Relaxed structures: P42/mnm MgF2(100) on R-3c Al2O3(01-12)

5 cells of MgF2(100) on 3 of Al2O3(01-12), with [010] along [2-1-10]; the film is strained by +3.5% and +1.4% in the plane and −2.8% along its normal. The learned potential PET-MAD placed the film on the substrate, for up to three pairs of terminations. DFT then relaxed up to 6 Å on each side of the interface, with the rest of the substrate held and the rest of the film rigid, and the same atoms of each slab alone.

The strained slab of P42/mnm MgF2(100) alone (80 F and 40 Mg atoms), relaxed in r2SCAN+rVV10:
120
Lattice="4.7491 0 0 0 15.3436 0 0 0 30.72" pbc="T T F"
F 1.984 2.428 6.531
F 1.984 5.496 6.531
F 1.988 8.565 6.529
F 1.985 11.634 6.531
F 1.984 14.703 6.531
Mg 2.562 0.893 7.495
Mg 2.562 3.962 7.495
Mg 2.563 7.031 7.495
Mg 2.563 10.099 7.496
Mg 2.562 13.168 7.495
F 3.64 2.428 8.351
F 3.64 5.496 8.352
F 3.64 8.565 8.352
F 3.64 11.634 8.351
F 3.64 14.703 8.351
F 1.193 0.893 8.883
F 1.193 3.962 8.883
F 1.193 7.031 8.882
F 1.192 10.099 8.882
F 1.193 13.168 8.883
Mg 0.256 2.428 9.765
Mg 0.256 5.497 9.765
Mg 0.256 8.565 9.765
Mg 0.256 11.634 9.765
Mg 0.256 14.703 9.765
F 4.081 0.893 10.661
F 4.081 3.962 10.661
F 4.081 7.03 10.661
F 4.081 10.099 10.661
F 4.08 13.168 10.661
F 1.71 2.428 11.118
F 1.71 5.497 11.117
F 1.71 8.566 11.117
F 1.71 11.634 11.117
F 1.71 14.703 11.117
Mg 2.63 0.894 12.017
Mg 2.63 3.963 12.017
Mg 2.63 7.031 12.017
Mg 2.63 10.1 12.017
Mg 2.63 13.169 12.017
F 3.557 2.425 12.902
F 3.557 5.494 12.902
F 3.557 8.562 12.902
F 3.557 11.631 12.902
F 3.557 14.7 12.902
F 1.179 0.895 13.359
F 1.179 3.964 13.359
F 1.179 7.032 13.359
F 1.179 10.101 13.359
F 1.179 13.17 13.359
Mg 0.256 2.431 14.246
Mg 0.256 5.5 14.246
Mg 0.256 8.568 14.246
Mg 0.256 11.637 14.246
Mg 0.256 14.706 14.246
F 4.08 0.898 15.135
F 4.08 3.967 15.135
F 4.08 7.036 15.135
F 4.08 10.105 15.135
F 4.08 13.173 15.135
F 1.709 2.43 15.586
F 1.709 5.499 15.586
F 1.709 8.568 15.586
F 1.709 11.637 15.586
F 1.709 14.705 15.586
Mg 2.63 0.894 16.477
Mg 2.63 3.963 16.477
Mg 2.63 7.031 16.477
Mg 2.63 10.1 16.477
Mg 2.63 13.169 16.477
F 3.557 2.425 17.362
F 3.557 5.494 17.362
F 3.557 8.562 17.362
F 3.557 11.631 17.362
F 3.557 14.7 17.362
F 1.179 0.895 17.82
F 1.179 3.964 17.82
F 1.179 7.032 17.82
F 1.179 10.101 17.82
F 1.179 13.17 17.82
Mg 0.256 2.431 18.707
Mg 0.256 5.5 18.707
Mg 0.256 8.568 18.707
Mg 0.256 11.637 18.707
Mg 0.256 14.706 18.707
F 4.086 0.895 19.61
F 4.086 3.964 19.61
F 4.086 7.033 19.61
F 4.086 10.101 19.61
F 4.086 13.17 19.61
F 1.707 2.429 20.058
F 1.707 5.498 20.058
F 1.707 8.567 20.058
F 1.707 11.635 20.058
F 1.707 14.704 20.058
Mg 2.628 0.895 20.954
Mg 2.628 3.963 20.954
Mg 2.628 7.032 20.954
Mg 2.628 10.101 20.954
Mg 2.628 13.169 20.954
F 3.562 2.429 21.848
F 3.562 5.497 21.848
F 3.562 8.566 21.848
F 3.562 11.635 21.848
F 3.562 14.703 21.848
F 1.261 0.896 22.372
F 1.261 3.965 22.372
F 1.261 7.033 22.372
F 1.261 10.102 22.372
F 1.261 13.171 22.372
Mg 0.188 2.429 23.231
Mg 0.188 5.498 23.231
Mg 0.188 8.566 23.231
Mg 0.188 11.635 23.231
Mg 0.188 14.704 23.231
F 4.372 0.894 24.214
F 4.372 3.963 24.214
F 4.372 7.032 24.214
F 4.372 10.1 24.214
F 4.372 13.169 24.214
